Relaxed structures: Al0.375Ga0.625N/GaN on GaN(0001)

Each layer is strained to the substrate's lattice, and an alloy is one quasirandom cell.

A superlattice of the two layers (Al8Ga40N48), relaxed in r2SCAN:
96
Lattice="6.364 0 0 -3.182 5.5114 0 0 0 30.7991" pbc="T T T"
N 3.185 1.838 0.635
N -0.002 1.879 0.659
N -1.555 4.568 0.66
N 1.555 4.57 0.65
Ga 1.592 0.917 1.257
Ga 4.773 0.913 1.267
Al 0.003 3.675 1.269
Ga 3.179 3.675 1.269
N 1.595 0.919 3.198
N 4.771 0.878 3.219
N 0.037 3.695 3.171
N 3.148 3.692 3.224
Ga 0 1.84 3.815
Ga 3.184 1.836 3.838
Ga -1.586 4.591 3.82
Al 1.588 4.591 3.816
N 1.623 4.614 5.714
N 0.002 1.798 5.762
N 3.182 1.835 5.799
N -1.621 4.615 5.772
Al 4.778 0.914 6.34
Ga 0.007 3.674 6.347
Al 3.177 3.679 6.329
Al 1.588 0.921 6.353
N 1.553 0.939 8.245
N 4.812 0.937 8.234
N 3.179 3.68 8.214
N 0.002 3.636 8.286
Al -0.002 1.835 8.872
Ga 3.184 1.839 8.854
Ga -1.595 4.595 8.873
Ga 1.594 4.597 8.874
N 3.184 1.84 10.801
N -0.003 1.879 10.772
N -1.559 4.573 10.827
N 1.558 4.576 10.821
Ga 1.584 0.924 11.417
Ga 4.78 0.921 11.427
Al 0.002 3.67 11.417
Ga 3.179 3.678 11.434
N 0.037 3.693 13.32
N 1.589 0.922 13.361
N 4.776 0.881 13.38
N 3.148 3.695 13.385
Ga -0.001 1.847 13.983
Ga 3.184 1.838 13.988
Ga -1.583 4.589 13.976
Al 1.584 4.59 13.97
N -0.001 1.84 15.932
N 3.182 1.837 15.935
N -1.588 4.591 15.928
N 1.586 4.591 15.869
Ga 4.773 0.909 16.549
Ga 3.174 3.68 16.547
Ga 1.59 0.918 16.558
Ga 0.006 3.679 16.555
N 1.59 0.918 18.509
N 4.773 0.914 18.504
N 0.002 3.676 18.507
N 3.179 3.677 18.502
Ga -0.001 1.837 19.138
Ga 3.182 1.838 19.135
Ga -1.592 4.592 19.138
Ga 1.591 4.593 19.145
N -0.001 1.837 21.093
N 3.182 1.837 21.091
N -1.592 4.591 21.093
N 1.591 4.592 21.098
Ga 1.591 0.918 21.726
Ga 4.772 0.919 21.729
Ga -0.001 3.673 21.729
Ga 3.182 3.673 21.73
N 1.591 0.918 23.681
N 4.772 0.918 23.683
N -0.001 3.673 23.683
N 3.182 3.673 23.683
Ga 0 1.836 24.316
Ga 3.181 1.836 24.318
Ga -1.592 4.593 24.316
Ga 1.591 4.592 24.316
N 0 1.835 26.269
N 3.181 1.836 26.274
N -1.592 4.593 26.269
N 1.591 4.592 26.269
Ga 1.589 0.917 26.908
Ga 4.774 0.917 26.905
Ga 0 3.673 26.899
Ga 3.182 3.675 26.904
N 1.588 0.916 28.864
N 4.776 0.916 28.86
N 0 3.673 28.85
N 3.182 3.676 28.86
Ga -0.001 1.841 29.499
Ga 3.183 1.837 29.486
Ga -1.587 4.588 29.498
Ga 1.588 4.59 29.494
